Relaxed structures from a DFT study of a vacancy of O at the 180° domain wall on (010) in polar orthorhombic (Pca21) HfO2

They can include metastable forms and reference structures, such as a clean host or a free molecule. Learned potentials proposed many of the starting structures, and made any amorphous part.

The defect with the wall at one place (Hf56O111, charge +2), relaxed in r2SCAN+rVV10:
167
Lattice="5.0433 5.2312 0 -5.0433 5.2312 0 0.0001 0.0002 35.0619" pbc="T T T"
O -1.243 1.349 0.23
O -3.766 6.472 0.233
O 1.278 6.471 0.234
O -1.243 6.58 0.232
Hf 0.049 2.787 1.179
Hf -2.472 5.039 1.182
Hf 2.571 5.039 1.182
Hf 0.05 8.018 1.18
O -3.119 3.268 2.109
O 1.924 3.268 2.109
O -0.596 4.562 2.109
O -0.596 9.794 2.109
O -0.601 1.942 2.891
O -3.12 5.893 2.893
O 1.923 5.893 2.893
O -0.601 7.173 2.892
Hf 0.054 0.173 3.856
Hf 0.054 5.404 3.856
Hf -2.467 7.666 3.857
Hf 2.576 7.666 3.858
O -1.211 3.858 4.789
O -3.732 3.985 4.788
O 1.312 3.985 4.788
O -1.211 9.09 4.789
O 1.308 1.371 5.224
O -1.212 6.475 5.225
O 3.831 6.475 5.225
O 1.308 6.602 5.224
Hf 0.052 2.794 6.164
Hf -2.47 5.056 6.165
Hf 2.573 5.056 6.165
Hf 0.052 8.026 6.163
O -3.127 3.286 7.121
O 1.916 3.286 7.121
O -0.603 4.568 7.12
O -0.603 9.799 7.12
O -0.609 1.96 7.904
O -3.129 5.898 7.904
O 1.914 5.898 7.904
O -0.609 7.192 7.904
Hf 0.036 0.19 8.839
Hf 0.036 5.422 8.839
Hf -2.485 7.673 8.841
Hf 2.558 7.673 8.841
O 1.262 3.878 9.78
O -1.26 3.99 9.778
O 3.783 3.99 9.779
O 1.263 9.109 9.781
O 1.287 1.382 10.238
O -1.233 6.487 10.241
O 3.81 6.488 10.24
O 1.287 6.613 10.238
Hf -0.015 2.811 11.13
Hf -2.537 5.064 11.133
Hf 2.507 5.065 11.133
Hf -0.015 8.041 11.132
O -1.884 3.303 12.118
O 3.156 3.302 12.119
O -4.41 4.577 12.118
O 0.634 4.577 12.119
O 0.608 1.97 12.895
O -1.92 5.908 12.9
O 3.125 5.912 12.896
O 0.603 7.204 12.897
Hf -0.054 0.203 13.806
Hf -0.056 5.426 13.809
Hf -2.579 7.688 13.807
Hf 2.467 7.692 13.809
O 1.22 3.872 14.801
O -1.298 4.012 14.808
O 3.741 4.014 14.801
O 1.223 9.118 14.802
O 1.191 1.259 15.239
O -1.326 1.41 15.222
O 1.194 6.491 15.226
O -1.329 6.64 15.23
Hf -0.053 2.809 16.136
Hf -2.574 5.09 16.131
Hf 2.468 5.087 16.116
Hf -0.057 8.054 16.108
O 0.627 4.567 17.142
O -1.884 3.34 17.157
O 3.165 3.345 17.172
O 0.633 9.794 17.17
O 0.598 1.97 17.937
O -1.945 5.943 17.9
O 3.124 5.931 17.867
O 0.59 7.203 17.874
Hf -0.091 0.204 18.817
Hf -0.078 5.461 18.78
Hf -2.596 7.722 18.817
Hf 2.399 7.698 18.775
O 1.19 3.919 19.795
O -1.33 4.055 19.8
O 1.197 9.116 19.848
O 3.713 4.057 19.882
O 1.155 6.452 20.234
O -1.354 6.691 20.224
O 3.646 6.677 20.17
O 1.131 1.316 20.377
Hf -0.173 2.891 20.992
Hf -2.592 5.121 21.184
Hf 2.465 5.092 21.175
Hf -0.044 8.029 21.178
O -1.827 3.383 22.201
O -4.321 4.588 22.244
O 0.752 4.277 22.288
O -1.748 8.639 22.305
O 3.397 6.049 22.78
O 0.725 7.05 22.822
O -1.855 6.016 22.854
Hf 4.896 5.191 23.939
Hf -0.06 5.343 23.876
Hf 2.473 7.655 23.876
Hf -2.443 7.71 23.974
O 1.172 3.731 24.846
O -1.363 4.015 24.833
O 3.682 3.97 24.94
O -3.848 6.399 24.894
O 1.158 8.943 24.873
O 1.208 6.358 25.198
O 3.723 6.581 25.231
O -1.299 6.607 25.265
Hf -0.106 2.758 26.242
Hf -2.613 5.039 26.247
Hf 2.42 5.043 26.323
Hf -0.04 7.946 26.317
O -1.903 3.297 27.181
O 0.618 4.505 27.204
O -1.863 8.514 27.228
O 0.624 9.764 27.163
O 0.724 1.845 27.811
O -1.832 5.903 27.884
O 3.207 5.929 27.915
O 0.717 7.091 27.917
Hf -0.029 0.138 28.942
Hf -2.549 7.644 28.941
Hf -0.034 5.364 28.962
Hf 2.503 7.659 28.966
O 1.21 3.807 29.842
O 1.209 9.049 29.84
O -1.312 3.981 29.854
O 3.736 3.984 29.854
O -3.806 6.441 30.245
O -1.268 1.358 30.266
O 1.249 6.446 30.276
O -1.278 6.586 30.263
Hf -0.034 2.771 31.276
Hf -2.564 5.036 31.276
Hf 2.489 5.031 31.273
Hf -0.038 8.002 31.27
O -1.898 3.259 32.178
O 0.625 4.55 32.177
O -1.897 8.486 32.181
O 0.623 9.782 32.176
O 0.664 1.919 32.95
O -1.864 5.886 32.952
O 3.18 5.888 32.951
O 0.655 7.158 32.956
Hf 0.002 0.163 33.949
Hf 0.003 5.396 33.947
Hf 2.523 7.652 33.948
Hf -2.517 7.652 33.951
O -1.217 3.847 34.836
O -3.737 3.974 34.835
O 1.306 3.973 34.834
O -1.216 9.078 34.838

The defect with the wall at one place (Hf56O111, charge +2), relaxed in r2SCAN+rVV10:
167
Lattice="5.0433 5.2312 0 -5.0433 5.2312 0 0.0001 0.0002 35.0619" pbc="T T T"
O -1.227 1.383 0.227
O -3.75 6.489 0.23
O 1.293 6.489 0.231
O -1.227 6.614 0.228
Hf 0.075 2.812 1.119
Hf -2.447 5.066 1.123
Hf 2.597 5.066 1.123
Hf 0.075 8.042 1.122
O -3.098 3.304 2.11
O 1.943 3.305 2.11
O -0.575 4.577 2.11
O -0.574 9.809 2.109
O -0.549 1.971 2.884
O -3.066 5.915 2.885
O 1.979 5.911 2.889
O -0.544 7.205 2.887
Hf 0.115 0.204 3.795
Hf 0.117 5.427 3.798
Hf -2.407 7.694 3.799
Hf 2.64 7.69 3.797
O -1.159 3.873 4.792
O -3.681 4.017 4.792
O 1.359 4.015 4.799
O -1.162 9.119 4.792
O -1.13 1.26 5.229
O -1.133 6.492 5.216
O -3.657 6.644 5.212
O 1.39 6.643 5.22
Hf 0.113 2.811 6.126
Hf -2.407 5.089 6.107
Hf 2.635 5.092 6.121
Hf 0.118 8.056 6.098
O 1.944 3.342 7.148
O -0.568 4.568 7.133
O -3.105 3.347 7.163
O -0.573 9.796 7.161
O -0.539 1.972 7.927
O -3.065 5.934 7.857
O 2.004 5.946 7.89
O -0.53 7.204 7.864
Hf 0.152 0.206 8.808
Hf -2.386 2.493 8.807
Hf 0.139 5.462 8.771
Hf -2.338 7.701 8.765
O -1.13 3.92 9.786
O 1.39 4.057 9.791
O -1.136 9.117 9.839
O -3.652 4.059 9.873
O -1.094 6.453 10.225
O -3.585 6.68 10.159
O 1.416 6.693 10.215
O -1.069 1.317 10.368
Hf 0.235 2.893 10.983
Hf -2.404 5.094 11.165
Hf 2.652 5.123 11.174
Hf 0.105 8.03 11.169
O 1.887 3.385 12.192
O 4.38 4.587 12.235
O -3.236 3.41 12.297
O -0.692 4.277 12.28
O 1.915 6.018 12.843
O -3.337 6.051 12.769
O -0.664 7.05 12.812
Hf -4.833 5.191 13.928
Hf 0.123 5.343 13.866
Hf -2.411 7.656 13.866
Hf 2.505 7.711 13.964
O -1.109 3.73 14.838
O 1.427 4.016 14.825
O -3.618 3.971 14.931
O 3.909 6.397 14.882
O -1.095 8.942 14.864
O -1.146 6.357 15.188
O -3.661 6.582 15.221
O 1.361 6.608 15.256
Hf 0.171 2.758 16.234
Hf 2.676 5.041 16.237
Hf -2.357 5.043 16.314
Hf 0.103 7.946 16.308
O -3.118 3.283 17.219
O 1.966 3.297 17.172
O -0.556 4.505 17.195
O -0.562 9.764 17.154
O -0.662 1.844 17.8
O -3.145 5.929 17.905
O 1.893 5.903 17.874
O -0.655 7.09 17.907
Hf 0.091 0.138 18.933
Hf 2.611 7.644 18.932
Hf 0.096 5.364 18.953
Hf -2.441 7.659 18.956
O -1.147 3.806 19.833
O -3.674 3.984 19.844
O 1.374 3.981 19.845
O -1.147 9.048 19.83
O 3.868 6.439 20.235
O -1.186 6.445 20.267
O -3.713 6.589 20.257
O 1.34 6.586 20.253
Hf 0.096 2.77 21.267
Hf -2.427 5.03 21.264
Hf 2.626 5.035 21.267
Hf 0.1 8.001 21.261
O -3.086 3.255 22.172
O 1.959 3.258 22.169
O -0.564 4.548 22.169
O -0.563 9.78 22.168
O -0.604 1.918 22.94
O -3.12 5.888 22.941
O 1.925 5.886 22.943
O -0.595 7.156 22.946
Hf 0.059 0.163 23.94
Hf 0.058 5.395 23.937
Hf -2.461 7.652 23.939
Hf 2.579 7.651 23.942
O 1.278 3.846 24.827
O -1.245 3.972 24.825
O 3.799 3.973 24.826
O 1.278 9.078 24.829
O -1.216 6.471 25.287
O 3.828 6.471 25.287
O -3.739 6.58 25.283
O 1.304 6.58 25.285
Hf 0.012 2.787 26.231
Hf -2.51 5.039 26.235
Hf 2.533 5.039 26.234
Hf 0.011 8.018 26.232
O -1.862 3.268 27.162
O -4.386 4.562 27.162
O 0.657 4.562 27.162
O -1.863 8.499 27.162
O 0.662 1.942 27.945
O -1.862 5.892 27.946
O 3.181 5.892 27.946
O 0.661 7.174 27.945
Hf 0.008 0.173 28.908
Hf 0.008 5.404 28.908
Hf -2.515 7.666 28.91
Hf 2.529 7.666 28.91
O 1.272 3.859 29.841
O -1.25 3.986 29.841
O 3.793 3.986 29.841
O 1.272 9.09 29.841
O -1.247 1.371 30.277
O -3.77 6.476 30.277
O 1.274 6.476 30.277
O -1.247 6.602 30.277
Hf 0.009 2.795 31.216
Hf -2.512 5.056 31.218
Hf 2.531 5.057 31.218
Hf 0.009 8.026 31.215
O -1.856 3.286 32.173
O -4.38 4.569 32.172
O 0.663 4.57 32.172
O -1.856 8.518 32.173
O 0.67 1.961 32.956
O -1.854 5.899 32.956
O 3.189 5.899 32.956
O 0.67 7.193 32.956
Hf 0.024 0.191 33.891
Hf 0.025 5.423 33.891
Hf -2.497 7.674 33.894
Hf 2.546 7.674 33.894
O -1.202 3.88 34.832
O -3.722 3.992 34.831
O 1.321 3.992 34.83
O -1.202 9.11 34.833

The defect with the wall at one place (Hf56O111, charge +2), relaxed in r2SCAN+rVV10:
167
Lattice="5.0433 5.2312 0 -5.0433 5.2312 0 0.0001 0.0002 35.0619" pbc="T T T"
O -1.264 1.366 0.232
O -3.786 6.481 0.234
O 1.257 6.481 0.234
O -1.263 6.598 0.232
Hf 0.032 2.799 1.153
Hf -2.49 5.053 1.155
Hf 2.553 5.053 1.155
Hf 0.031 8.031 1.153
O -3.14 3.285 2.11
O 1.904 3.285 2.11
O -0.616 4.572 2.109
O -0.617 9.803 2.109
O -0.609 1.96 2.893
O -3.129 5.901 2.893
O 1.914 5.901 2.893
O -0.609 7.192 2.892
Hf 0.044 0.187 3.829
Hf 0.044 5.419 3.828
Hf -2.477 7.678 3.831
Hf 2.566 7.677 3.831
O -1.23 3.874 4.789
O -3.75 3.997 4.789
O 1.293 3.998 4.788
O -1.229 9.104 4.79
O 1.304 1.385 5.225
O -1.216 6.485 5.225
O 3.827 6.486 5.224
O 1.304 6.617 5.225
Hf 0.04 2.806 6.135
Hf -2.483 5.07 6.138
Hf 2.561 5.071 6.14
Hf 0.039 8.036 6.139
O -3.143 3.305 7.123
O 1.901 3.304 7.121
O -0.62 4.575 7.123
O -0.619 9.806 7.122
O -0.611 1.977 7.901
O -3.134 5.908 7.906
O 1.912 5.907 7.907
O -0.613 7.207 7.907
Hf 0.031 0.206 8.812
Hf 0.032 5.432 8.816
Hf -2.494 7.682 8.815
Hf 2.557 7.687 8.817
O 1.258 3.886 9.779
O -1.26 3.996 9.786
O 3.778 3.998 9.778
O 1.26 9.131 9.781
O -1.235 6.497 10.244
O 3.811 6.497 10.236
O 1.287 6.634 10.238
O 1.286 1.397 10.25
Hf -0.02 2.817 11.121
Hf -2.543 5.08 11.116
Hf 2.5 5.078 11.102
Hf -0.026 8.061 11.093
O -1.887 3.318 12.122
O 3.161 3.325 12.137
O -4.415 4.582 12.134
O 0.624 4.587 12.106
O 0.592 1.984 12.94
O -1.953 5.928 12.905
O 3.115 5.915 12.873
O 0.582 7.22 12.88
Hf -0.08 0.206 13.803
Hf -0.067 5.465 13.766
Hf -2.584 7.717 13.803
Hf 2.412 7.692 13.762
O 1.203 3.925 14.772
O -1.318 4.048 14.776
O 1.209 9.122 14.826
O 3.725 4.048 14.859
O -1.381 1.439 15.16
O 1.171 6.456 15.223
O -1.339 6.684 15.213
O 1.148 1.321 15.364
Hf -0.16 2.893 15.971
Hf -2.58 5.119 16.166
Hf 2.477 5.088 16.154
Hf -0.032 8.03 16.16
O -1.819 3.378 17.18
O -4.316 4.59 17.223
O 0.758 4.279 17.267
O -1.742 8.635 17.284
O -1.851 6.012 17.838
O 3.392 6.043 17.768
O 0.725 7.054 17.808
Hf 4.899 5.191 18.92
Hf -0.056 5.344 18.858
Hf 2.477 7.655 18.858
Hf -2.439 7.71 18.954
O 1.175 3.732 19.828
O -1.361 4.015 19.815
O 3.685 3.969 19.922
O -3.845 6.399 19.872
O 1.161 8.944 19.855
O 1.211 6.359 20.181
O -1.297 6.607 20.248
O 3.726 6.581 20.213
Hf -0.106 2.759 21.224
Hf -2.612 5.04 21.227
Hf 2.421 5.043 21.304
Hf -0.039 7.947 21.299
O 0.626 9.765 22.146
O -1.902 3.298 22.164
O 0.62 4.505 22.186
O -1.862 8.515 22.211
O 0.722 1.845 22.791
O -1.834 5.905 22.865
O 3.204 5.93 22.896
O 0.715 7.091 22.899
Hf -0.034 0.137 23.923
Hf -0.039 5.364 23.943
Hf -2.555 7.646 23.922
Hf 2.498 7.662 23.947
O 1.202 3.804 24.829
O -1.32 3.987 24.842
O 3.728 3.99 24.841
O 1.201 9.046 24.827
O -1.273 1.365 25.244
O -3.811 6.435 25.223
O -1.283 6.593 25.241
O 1.243 6.441 25.254
Hf -0.039 2.768 26.261
Hf -2.569 5.041 26.261
Hf 2.484 5.036 26.258
Hf -0.043 7.999 26.255
O -1.883 3.275 27.181
O 0.641 4.536 27.181
O -1.882 8.502 27.184
O 0.639 9.767 27.18
O 0.673 1.901 27.914
O -1.855 5.907 27.917
O 3.189 5.909 27.916
O 0.664 7.14 27.921
Hf -0.023 0.156 28.933
Hf -0.022 5.388 28.931
Hf -2.543 7.661 28.935
Hf 2.497 7.661 28.933
O 1.228 3.837 29.846
O -1.295 3.985 29.846
O 3.748 3.985 29.847
O 1.227 9.069 29.847
O -1.278 1.363 30.271
O -3.801 6.461 30.272
O 1.243 6.46 30.273
O -1.277 6.593 30.273
Hf -0.032 2.784 31.245
Hf -2.553 5.044 31.247
Hf 2.49 5.045 31.248
Hf -0.031 8.015 31.246
O -1.897 3.271 32.178
O 3.146 3.271 32.178
O 0.623 4.561 32.177
O 0.623 9.792 32.177
O 0.64 1.943 32.957
O -1.884 5.893 32.958
O 3.159 5.894 32.957
O 0.64 7.174 32.957
Hf -0.012 0.178 33.921
Hf -0.013 5.409 33.921
Hf -2.535 7.664 33.923
Hf 2.509 7.664 33.923
O -1.238 3.864 34.837
O -3.759 3.982 34.835
O 1.285 3.982 34.835
O -1.238 9.095 34.837

The defect with the wall at one place (Hf56O111, charge +2), relaxed in r2SCAN+rVV10:
167
Lattice="5.0433 5.2312 0 -5.0433 5.2312 0 0.0001 0.0002 35.0619" pbc="T T T"
O -1.27 1.368 0.23
O -3.794 6.484 0.233
O 1.25 6.484 0.233
O -1.27 6.599 0.23
Hf 0.023 2.802 1.153
Hf -2.499 5.056 1.156
Hf 2.545 5.056 1.155
Hf 0.023 8.033 1.152
O -3.152 3.291 2.112
O 1.892 3.291 2.112
O -0.627 4.574 2.111
O -0.627 9.805 2.111
O -0.621 1.964 2.891
O -3.14 5.906 2.892
O 1.904 5.906 2.893
O -0.621 7.196 2.891
Hf 0.033 0.193 3.829
Hf 0.034 5.424 3.828
Hf -2.487 7.684 3.831
Hf 2.556 7.684 3.831
O -1.241 3.876 4.796
O -3.761 4.007 4.795
O 1.282 4.007 4.795
O -1.241 9.107 4.796
O 1.293 1.399 5.222
O -1.228 6.486 5.222
O 3.816 6.487 5.223
O 1.293 6.63 5.222
Hf 0.024 2.81 6.141
Hf -2.499 5.081 6.142
Hf 2.545 5.081 6.144
Hf 0.023 8.041 6.141
O -3.185 3.33 7.146
O 1.861 3.328 7.145
O -0.661 4.568 7.145
O 4.385 4.569 7.145
O -0.643 1.972 7.891
O -3.166 5.934 7.89
O 1.879 5.933 7.889
O -0.648 7.2 7.888
Hf 0.029 0.208 8.816
Hf 0.026 5.437 8.816
Hf -2.495 7.698 8.819
Hf 2.552 7.705 8.82
O -1.256 3.891 9.817
O -3.771 4.031 9.814
O 1.269 4.02 9.808
O -1.249 9.122 9.81
O -1.221 1.269 10.242
O 1.3 1.411 10.248
O -1.223 6.502 10.238
O 1.296 6.65 10.229
Hf 0.026 2.823 11.143
Hf -2.497 5.099 11.144
Hf 2.543 5.089 11.121
Hf 0.024 8.058 11.123
O -3.174 3.346 12.147
O 1.892 3.327 12.144
O -0.64 4.595 12.135
O 4.393 4.595 12.16
O -0.61 2.003 12.938
O 1.876 5.943 12.882
O -0.629 7.248 12.913
O -3.142 5.928 12.971
Hf 0.027 0.197 13.822
Hf 0.022 5.483 13.791
Hf -2.494 7.713 13.832
Hf 2.514 7.677 13.8
O 1.24 3.941 14.763
O -1.283 4.025 14.761
O 3.77 3.996 14.845
O 1.253 9.125 14.828
O -1.229 6.513 15.249
O 3.786 6.49 15.21
O 1.29 6.602 15.255
O 1.279 1.46 15.381
Hf -0.123 2.897 15.965
Hf -2.543 5.104 16.17
Hf 2.525 5.059 16.153
Hf 0.007 8.029 16.162
O -1.829 3.328 17.153
O 0.732 4.304 17.241
O -4.342 4.632 17.193
O -1.764 8.591 17.251
O 3.331 5.987 17.825
O -1.86 5.971 17.873
O 0.688 7.083 17.852
Hf 4.915 5.193 18.931
Hf -0.039 5.343 18.868
Hf 2.485 7.641 18.868
Hf -2.416 7.69 18.955
O 1.2 3.736 19.811
O -1.339 3.994 19.809
O 1.181 8.957 19.85
O 3.71 3.95 19.914
O -3.835 6.411 19.888
O 1.229 6.366 20.198
O 3.746 6.568 20.226
O -1.281 6.588 20.262
Hf -0.081 2.754 21.217
Hf -2.591 5.028 21.229
Hf 2.442 5.033 21.301
Hf -0.02 7.943 21.297
O 0.638 9.762 22.143
O -1.888 3.288 22.16
O 0.632 4.503 22.179
O -1.851 8.505 22.206
O 0.727 1.842 22.796
O -1.83 5.894 22.871
O 3.207 5.919 22.9
O 0.716 7.091 22.906
Hf -0.025 0.133 23.923
Hf -0.029 5.358 23.941
Hf -2.545 7.64 23.923
Hf 2.507 7.656 23.946
O 1.211 3.8 24.827
O -1.31 3.98 24.84
O 3.737 3.983 24.839
O 1.211 9.042 24.826
O -1.264 1.359 25.244
O -3.802 6.432 25.223
O -1.274 6.586 25.241
O 1.252 6.437 25.255
Hf -0.032 2.765 26.259
Hf -2.561 5.036 26.26
Hf 2.492 5.031 26.257
Hf -0.035 7.995 26.254
O -1.878 3.27 27.18
O 0.645 4.533 27.18
O -1.877 8.497 27.182
O 0.643 9.764 27.179
O 0.676 1.898 27.913
O -1.853 5.903 27.917
O 3.191 5.905 27.915
O 0.666 7.136 27.92
Hf -0.021 0.154 28.932
Hf -0.021 5.386 28.93
Hf -2.542 7.658 28.934
Hf 2.498 7.659 28.932
O 1.228 3.835 29.845
O -1.295 3.983 29.845
O 3.749 3.983 29.846
O 1.228 9.067 29.846
O -1.277 1.361 30.269
O -3.801 6.459 30.271
O 1.243 6.459 30.272
O -1.277 6.591 30.272
Hf -0.034 2.784 31.243
Hf -2.554 5.043 31.247
Hf 2.489 5.043 31.247
Hf -0.033 8.014 31.244
O -1.899 3.27 32.177
O 3.144 3.27 32.177
O 0.62 4.561 32.176
O 0.62 9.792 32.176
O 0.635 1.943 32.956
O -1.889 5.894 32.957
O 3.155 5.894 32.956
O 0.635 7.174 32.956
Hf -0.018 0.179 33.92
Hf -0.018 5.41 33.92
Hf -2.54 7.665 33.922
Hf 2.503 7.665 33.923
O -1.245 3.866 34.838
O -3.765 3.984 34.835
O 1.278 3.984 34.835
O -1.245 9.098 34.838

The defect with the wall at one place (Hf56O111, charge +2), relaxed in r2SCAN+rVV10:
167
Lattice="5.0433 5.2312 0 -5.0433 5.2312 0 0.0001 0.0002 35.0619" pbc="T T T"
O -1.207 1.363 0.228
O -3.73 6.478 0.231
O 1.313 6.478 0.231
O -1.207 6.594 0.228
Hf 0.089 2.797 1.149
Hf 0.089 8.028 1.149
Hf -2.433 5.05 1.151
Hf 2.611 5.05 1.151
O -3.083 3.284 2.107
O 1.96 3.284 2.107
O -0.559 4.569 2.107
O -0.559 9.8 2.107
O -0.549 1.958 2.887
O -3.068 5.901 2.888
O 1.975 5.901 2.888
O -0.549 7.189 2.887
Hf 0.107 0.185 3.824
Hf 0.107 5.417 3.824
Hf -2.414 7.678 3.826
Hf 2.629 7.678 3.826
O -1.165 3.869 4.79
O -3.685 4.001 4.79
O 1.358 4.001 4.79
O -1.165 9.1 4.79
O -1.152 1.248 5.217
O -1.152 6.479 5.217
O -3.675 6.623 5.216
O 1.369 6.623 5.218
Hf 0.102 2.804 6.134
Hf -2.421 5.074 6.138
Hf 2.623 5.074 6.138
Hf 0.102 8.034 6.137
O -3.104 3.322 7.142
O 1.937 3.323 7.141
O -0.581 4.56 7.141
O -0.58 9.792 7.141
O -0.564 1.959 7.88
O -3.082 5.929 7.881
O 1.964 5.925 7.884
O -0.56 7.192 7.883
Hf 0.116 0.203 8.809
Hf 0.117 5.426 8.812
Hf -2.405 7.698 8.813
Hf 2.641 7.695 8.811
O -1.159 3.872 9.809
O -3.68 4.023 9.809
O 1.36 4.021 9.816
O -1.161 9.116 9.81
O -1.128 1.259 10.239
O -1.13 6.493 10.228
O -3.654 6.647 10.224
O 1.391 6.647 10.23
Hf 0.114 2.813 11.141
Hf -2.407 5.092 11.125
Hf 2.635 5.094 11.136
Hf 0.119 8.058 11.115
O -0.562 4.577 12.143
O -3.101 3.347 12.172
O 1.948 3.342 12.16
O -0.572 9.801 12.171
O -0.544 1.98 12.94
O -3.07 5.936 12.878
O 1.994 5.948 12.904
O -0.54 7.214 12.886
Hf 0.134 0.21 13.823
Hf -2.401 2.491 13.824
Hf 0.125 5.472 13.787
Hf -2.355 7.702 13.786
O -1.147 3.936 14.784
O 1.377 4.055 14.79
O -1.153 9.13 14.848
O -3.672 4.049 14.866
O -3.606 6.665 15.188
O 1.396 6.681 15.236
O -1.109 6.472 15.259
O -1.095 1.334 15.37
Hf 0.218 2.907 15.985
Hf -2.42 5.088 16.165
Hf 2.638 5.125 16.191
Hf 0.092 8.041 16.177
O -3.178 3.371 17.241
O 1.926 3.35 17.16
O 4.422 4.638 17.214
O -0.649 4.329 17.251
O -3.294 6.006 17.836
O 1.899 5.97 17.891
O -0.638 7.127 17.887
Hf 0.031 5.375 18.9
Hf -2.482 7.651 18.888
Hf -4.907 5.223 18.962
Hf 2.421 7.703 18.958
O -1.129 1.351 19.848
O 1.216 3.799 19.784
O -1.322 3.993 19.801
O 3.75 3.964 19.863
O 1.206 9.018 19.905
O -1.22 6.464 20.245
O -3.724 6.521 20.271
O 1.299 6.543 20.294
Hf -0.01 2.743 21.221
Hf 2.474 4.995 21.233
Hf -2.505 5.041 21.278
Hf -0.058 7.959 21.317
O -1.853 3.231 22.132
O 0.665 4.512 22.143
O -1.893 8.476 22.179
O 0.666 9.744 22.177
O 3.262 5.924 22.797
O 0.697 1.896 22.898
O -1.808 5.889 22.922
O 0.688 7.109 22.939
Hf 0.013 0.143 23.922
Hf 2.532 7.65 23.923
Hf 0.013 5.358 23.952
Hf -2.524 7.641 23.955
O 1.248 3.81 24.839
O -1.275 3.967 24.829
O 3.769 3.979 24.821
O 1.256 9.042 24.833
O -1.244 1.35 25.221
O -3.763 6.432 25.254
O 1.294 6.429 25.251
O -1.232 6.573 25.263
Hf -0.002 2.756 26.259
Hf -2.517 5.026 26.261
Hf 2.53 5.027 26.26
Hf 0.01 7.993 26.253
O -1.838 3.261 27.179
O -4.36 4.528 27.181
O 0.682 4.525 27.179
O -1.834 8.493 27.177
O 0.712 1.9 27.919
O -1.817 5.894 27.925
O 3.239 5.902 27.913
O 0.713 7.129 27.916
Hf 0.028 0.15 28.933
Hf 0.025 5.381 28.93
Hf -2.496 7.654 28.932
Hf 2.546 7.653 28.935
O 1.278 3.832 29.845
O -1.245 3.976 29.845
O 3.798 3.978 29.843
O 1.278 9.063 29.846
O -1.228 1.355 30.271
O -3.75 6.455 30.272
O 1.293 6.454 30.27
O -1.227 6.588 30.272
Hf 0.02 2.778 31.243
Hf -2.501 5.039 31.247
Hf 2.541 5.038 31.246
Hf 0.019 8.01 31.244
O -1.845 3.266 32.175
O -4.369 4.557 32.174
O 0.674 4.556 32.174
O -1.845 8.497 32.175
O 0.693 1.939 32.955
O -1.831 5.889 32.955
O 3.213 5.889 32.955
O 0.694 7.17 32.954
Hf 0.042 0.175 33.919
Hf 0.042 5.406 33.919
Hf -2.48 7.66 33.922
Hf 2.564 7.66 33.921
O -1.182 3.86 34.834
O -3.702 3.979 34.831
O 1.341 3.98 34.831
O -1.182 9.092 34.834
